Relaxed structures from a DFT study of the reaction BH* → B* + H* (decomposition of an adsorbed fragment; the group's H moves to a surface Ge atom that is three or more bonds from its site) bridging neighbouring atoms of two dimers in one row (Ge and Ge) on otherwise clean Si(001)-2×1, with its top layer of Ge

They can include metastable forms and reference structures, such as a clean host or a free molecule. Learned potentials proposed many of the starting structures, and made any amorphous part.

A slab (BGe16H36Si96, net moment 1 μB), relaxed in r2SCAN+rVV10 with the first 64 atoms held:
149
Lattice="15.3748 0 0 0 15.3748 0 0 0 22.5" pbc="T T F"
H 1.922 0.789 6
H 5.766 0.789 6
H 9.609 0.789 6
H 13.453 0.789 6
H 1.922 3.055 6
H 5.766 3.055 6
H 9.609 3.055 6
H 13.453 3.055 6
H 1.922 4.633 6
H 5.766 4.633 6
H 9.609 4.633 6
H 13.453 4.633 6
H 1.922 6.899 6
H 5.766 6.899 6
H 9.609 6.899 6
H 13.453 6.899 6
H 1.922 8.476 6
H 5.766 8.476 6
H 9.609 8.476 6
H 13.453 8.476 6
H 1.922 10.742 6
H 5.766 10.742 6
H 9.609 10.742 6
H 13.453 10.742 6
H 1.922 12.32 6
H 5.766 12.32 6
H 9.609 12.32 6
H 13.453 12.32 6
H 1.922 14.586 6
H 5.766 14.586 6
H 9.609 14.586 6
H 13.453 14.586 6
Si 1.922 1.922 6.968
Si 5.766 1.922 6.968
Si 9.609 1.922 6.968
Si 13.453 1.922 6.968
Si 1.922 5.766 6.968
Si 5.766 5.766 6.968
Si 9.609 5.766 6.968
Si 13.453 5.766 6.968
Si 1.922 9.609 6.968
Si 5.766 9.609 6.968
Si 9.609 9.609 6.968
Si 13.453 9.609 6.968
Si 1.922 13.453 6.968
Si 5.766 13.453 6.968
Si 9.609 13.453 6.968
Si 13.453 13.453 6.968
Si 0 1.922 8.327
Si 3.844 1.922 8.327
Si 7.687 1.922 8.327
Si 11.531 1.922 8.327
Si 0 5.766 8.327
Si 3.844 5.766 8.327
Si 7.687 5.766 8.327
Si 11.531 5.766 8.327
Si 0 9.609 8.327
Si 3.844 9.609 8.327
Si 7.687 9.609 8.327
Si 11.531 9.609 8.327
Si 0 13.453 8.327
Si 3.844 13.453 8.327
Si 7.687 13.453 8.327
Si 11.531 13.453 8.327
Si 3.87 -0.001 9.692
Si 7.646 -0.001 9.693
Si 15.329 0.003 9.683
Si 3.895 3.847 9.694
Si 7.671 3.845 9.693
Si 11.563 3.849 9.7
Si 15.355 3.844 9.691
Si 3.847 7.678 9.669
Si 7.652 7.685 9.679
Si 11.563 7.678 9.672
Si 15.331 7.684 9.683
Si 3.873 11.539 9.669
Si 7.672 11.533 9.677
Si 11.586 11.538 9.675
Si 15.353 11.532 9.679
Si 11.535 15.37 9.695
Si 9.613 7.67 10.946
Si 9.637 11.535 10.943
Si 1.907 0.002 10.963
Si 1.942 3.843 10.972
Si 9.61 3.858 11.002
Si 1.905 7.685 10.964
Si 1.933 11.531 10.957
Si 9.58 15.352 11.002
Si 13.432 0.005 11.116
Si 13.466 3.847 11.129
Si 5.794 3.852 11.142
Si 5.735 7.669 11.078
Si 13.44 7.68 11.118
Si 13.473 11.534 11.118
Si 5.763 11.556 11.081
Si 5.759 15.372 11.14
Si 9.697 9.602 12.224
Si 1.914 1.919 12.31
Si 9.6 1.917 12.32
Si 1.909 5.767 12.309
Si 9.608 5.791 12.343
Si 1.901 9.607 12.282
Si 9.558 13.414 12.334
Si 1.882 13.456 12.279
Si 5.727 9.609 12.407
Si 5.765 1.925 12.538
Si 13.442 1.921 12.524
Si 5.753 5.794 12.538
Si 13.43 5.764 12.531
Si 13.499 9.606 12.504
Si 5.79 13.437 12.539
Si 13.48 13.463 12.51
Si 7.786 9.609 13.512
Si 3.774 9.647 13.744
Si 11.483 9.607 13.73
Si 3.75 13.423 13.738
Si 11.461 13.422 13.749
Si 0.063 1.795 13.803
Si 7.761 1.81 13.819
Si 3.763 2.064 13.81
Si 11.449 2.06 13.816
Si 3.754 5.637 13.807
Si 11.427 5.685 13.817
Si 0.057 5.895 13.801
Si 0.111 9.523 13.791
Si 0.098 13.537 13.798
Si 7.738 5.926 13.855
Si 7.767 13.453 13.882
Ge 2.84 0.049 14.632
Ge 10.537 0.038 14.638
Ge 0.921 3.847 14.609
Ge 2.844 7.654 14.632
Ge 8.654 3.861 14.668
Ge 10.959 7.686 15.019
Ge 0.601 11.528 14.991
Ge 3.092 11.535 15.04
Ge 10.878 11.503 15.033
Ge 8.379 11.441 15.146
Ge 8.462 7.822 15.207
Ge 3.306 3.85 15.417
Ge 11.039 3.867 15.413
Ge 0.467 7.706 15.403
Ge 0.465 15.359 15.404
Ge 8.168 15.35 15.421
B 7.64 9.619 15.537
H 11.538 7.744 16.441
H 0.097 11.524 16.443
H 3.704 11.534 16.445
H 11.502 11.5 16.436

A slab (BGe16H33Si96), relaxed in r2SCAN+rVV10 with the first 64 atoms held:
146
Lattice="15.3748 0 0 0 15.3748 0 0 0 22.5" pbc="T T F"
H 1.922 0.789 6
H 5.766 0.789 6
H 9.609 0.789 6
H 13.453 0.789 6
H 1.922 3.055 6
H 5.766 3.055 6
H 9.609 3.055 6
H 13.453 3.055 6
H 1.922 4.633 6
H 5.766 4.633 6
H 9.609 4.633 6
H 13.453 4.633 6
H 1.922 6.899 6
H 5.766 6.899 6
H 9.609 6.899 6
H 13.453 6.899 6
H 1.922 8.476 6
H 5.766 8.476 6
H 9.609 8.476 6
H 13.453 8.476 6
H 1.922 10.742 6
H 5.766 10.742 6
H 9.609 10.742 6
H 13.453 10.742 6
H 1.922 12.32 6
H 5.766 12.32 6
H 9.609 12.32 6
H 13.453 12.32 6
H 1.922 14.586 6
H 5.766 14.586 6
H 9.609 14.586 6
H 13.453 14.586 6
Si 1.922 1.922 6.968
Si 5.766 1.922 6.968
Si 9.609 1.922 6.968
Si 13.453 1.922 6.968
Si 1.922 5.766 6.968
Si 5.766 5.766 6.968
Si 9.609 5.766 6.968
Si 13.453 5.766 6.968
Si 1.922 9.609 6.968
Si 5.766 9.609 6.968
Si 9.609 9.609 6.968
Si 13.453 9.609 6.968
Si 1.922 13.453 6.968
Si 5.766 13.453 6.968
Si 9.609 13.453 6.968
Si 13.453 13.453 6.968
Si 0 1.922 8.327
Si 3.844 1.922 8.327
Si 7.687 1.922 8.327
Si 11.531 1.922 8.327
Si 0 5.766 8.327
Si 3.844 5.766 8.327
Si 7.687 5.766 8.327
Si 11.531 5.766 8.327
Si 0 9.609 8.327
Si 3.844 9.609 8.327
Si 7.687 9.609 8.327
Si 11.531 9.609 8.327
Si 0 13.453 8.327
Si 3.844 13.453 8.327
Si 7.687 13.453 8.327
Si 11.531 13.453 8.327
Si 3.865 -0.001 9.693
Si 7.645 -0.001 9.692
Si 15.324 0.001 9.687
Si 3.892 3.846 9.692
Si 7.668 3.845 9.688
Si 11.561 3.849 9.697
Si 15.354 3.844 9.687
Si 3.851 7.681 9.671
Si 7.661 7.687 9.682
Si 11.573 7.676 9.664
Si 15.331 7.686 9.687
Si 3.873 11.537 9.674
Si 7.672 11.533 9.678
Si 11.593 11.539 9.673
Si 15.354 11.531 9.68
Si 11.532 15.371 9.695
Si 9.632 7.68 10.94
Si 9.642 11.549 10.937
Si 1.903 0 10.967
Si 1.94 3.842 10.969
Si 9.606 3.856 10.994
Si 1.908 7.687 10.967
Si 1.93 11.532 10.964
Si 9.578 15.352 11.002
Si 5.791 3.845 11.136
Si 13.465 3.841 11.124
Si 5.743 7.672 11.081
Si 13.436 7.685 11.123
Si 13.476 11.535 11.121
Si 5.767 11.552 11.09
Si 5.757 15.372 11.135
Si 13.423 15.371 11.121
Si 9.74 9.614 12.213
Si 1.913 1.92 12.308
Si 9.601 1.921 12.314
Si 1.907 5.765 12.303
Si 9.607 5.798 12.328
Si 1.898 9.611 12.292
Si 9.572 13.417 12.343
Si 1.877 13.452 12.292
Si 5.733 9.607 12.425
Si 5.763 1.922 12.537
Si 13.437 1.919 12.518
Si 5.736 5.787 12.529
Si 13.432 5.76 12.52
Si 13.465 9.609 12.513
Si 5.785 13.44 12.54
Si 13.443 13.454 12.52
Si 7.832 9.607 13.473
Si 3.751 13.425 13.746
Si 0.058 1.794 13.796
Si 7.76 1.786 13.815
Si 11.445 2.036 13.808
Si 3.76 2.062 13.808
Si 3.746 5.631 13.808
Si 11.428 5.665 13.801
Si 0.056 5.888 13.794
Si 7.732 5.877 13.822
Si 0.086 9.513 13.785
Si 3.772 9.645 13.754
Si 11.478 9.753 13.796
Si 11.442 13.302 13.793
Si 0.069 13.545 13.791
Si 7.77 13.491 13.864
Ge 2.833 0.049 14.629
Ge 0.919 3.841 14.605
Ge 2.836 7.65 14.629
Ge 10.584 15.35 14.603
Ge 8.66 3.825 14.668
Ge 10.956 7.723 14.919
Ge 0.589 11.528 14.967
Ge 3.084 11.536 15.044
Ge 8.426 11.466 15.089
Ge 8.442 7.781 15.15
Ge 3.302 3.845 15.42
Ge 11.043 3.85 15.406
Ge 0.459 7.698 15.394
Ge 11.026 11.51 15.417
Ge 8.211 15.349 15.422
Ge 0.458 15.362 15.396
B 7.839 9.642 15.526
H 3.693 11.533 16.451
